Relaxed surfaces of Sr2GeTe2S2 (P21/m)

Miller indices refer to the conventional cell with roughly a = 7.1 Å, b = 6.7 Å, c = 8.8 Å, beta = 108.5°. A slab's termination, or an adsorbate's site, needn't be the most stable one. Unless it was free, the lattice is the bulk crystal's, which may come from another functional.

A (10-1) slab (4 Ge, 8 S, 8 Sr and 8 Te atoms), relaxed in r2SCAN+rVV10:
28
Lattice="6.8436 0 0 0 9.4193 0 0 0 25.8701" pbc="T T F"
Te 1.711 4.993 7.75
Sr 1.711 8.362 8.004
S 0.043 1.408 8.363
S 3.379 1.408 8.363
Te 5.133 7.34 8.407
Sr 5.133 3.845 8.87
Ge 5.133 0.355 9.207
Ge 1.711 5.474 10.257
Sr 1.711 1.896 10.83
Te 1.711 7.862 11.228
S 0.014 4.438 11.27
S 3.408 4.438 11.27
Te 5.133 0.914 11.714
Sr 5.133 6.888 11.938
Sr 1.711 4.7 13.932
Te 1.711 1.255 14.156
Te 5.133 3.726 14.642
S 3.436 7.151 14.6
S 6.83 7.151 14.6
Sr 5.133 0.273 15.04
Ge 5.133 6.115 15.613
Ge 1.711 1.814 16.664
Sr 1.711 7.744 17
S 3.465 0.761 17.507
S 6.8 0.761 17.507
Te 1.711 4.249 17.463
Sr 5.133 3.226 17.866
Te 5.133 6.595 18.121

A (011) slab (4 Ge, 8 S, 8 Sr and 8 Te atoms), relaxed in r2SCAN+rVV10:
28
Lattice="7.2142 0 0 -2.4809 10.6374 0 0 0 24.497" pbc="T T F"
Te 4.444 2.519 7.751
S 0.644 0.645 8.313
S -0.604 5.894 8.274
Sr 4.837 8.272 8.341
Sr 1.413 3.482 8.82
Te 1.444 9.001 8.878
Ge 5.175 4.447 9.192
Ge -0.352 10.584 9.831
Te 3.317 5.936 10.219
Sr 5.758 0.738 10.622
S -0.758 3.731 10.906
S -1.675 9.164 10.99
Sr 0.103 6.678 11.206
Te 2.583 1.772 11.572
Te 2.15 8.865 12.925
Sr 4.63 3.959 13.291
S 6.408 1.473 13.507
S 5.491 6.907 13.591
Sr -1.024 9.899 13.875
Te 1.417 4.702 14.278
Ge 5.086 0.054 14.666
Ge -0.442 6.191 15.305
Te 3.289 1.636 15.619
Sr 3.321 7.155 15.677
Sr -0.104 2.365 16.156
S 5.338 4.743 16.223
S 4.089 9.992 16.185
Te 0.289 8.119 16.746

A (11-2) slab (6 Ge, 12 S, 12 Sr and 12 Te atoms), relaxed in r2SCAN+rVV10:
42
Lattice="9.9438 0 0 -1.276 11.5728 0 0 0 26.4365" pbc="T T F"
Te 8.382 4.706 7.823
S 8.211 0.61 8.012
Te 6.263 8.411 8.127
Ge 7.945 2.536 9.045
Sr 5.426 5.425 9.393
Sr -0.781 11.166 9.489
S 0.02 8.196 9.735
S 5.828 2.49 9.782
Ge 7.764 8.056 10.142
Sr 5.128 11.109 10.147
Sr 0.401 5.325 10.423
Te 3.629 8.046 11.156
Te 9.359 2.246 11.262
Te 3.062 0.353 11.533
S 3.372 4.281 11.458
S 7.555 9.841 11.492
Te 7.413 6.117 11.868
Sr 5.941 3.063 12.711
Ge 3.178 6.108 12.734
Sr 0.375 8.954 12.709
S 6.529 0.064 13.138
S 1.028 6.001 13.299
Sr 1.616 3.002 13.725
Sr 5.906 8.685 13.727
Ge 3.103 11.53 13.703
Te -1.131 11.522 14.569
Te 4.495 5.713 14.903
S 8.67 7.798 14.945
S 4.185 1.784 14.978
Te 8.143 3.82 15.175
Te 2.652 9.593 15.28
Sr 7.156 0.741 16.013
Sr 1.154 6.529 16.289
Ge 8.461 9.583 16.295
S 1.729 3.576 16.655
S 6.262 9.442 16.701
Sr 7.063 6.472 16.948
Sr 2.132 0.641 17.043
Ge -0.388 3.53 17.391
Te 0.019 9.227 18.31
S 9.291 5.455 18.424
Te 9.119 1.359 18.614
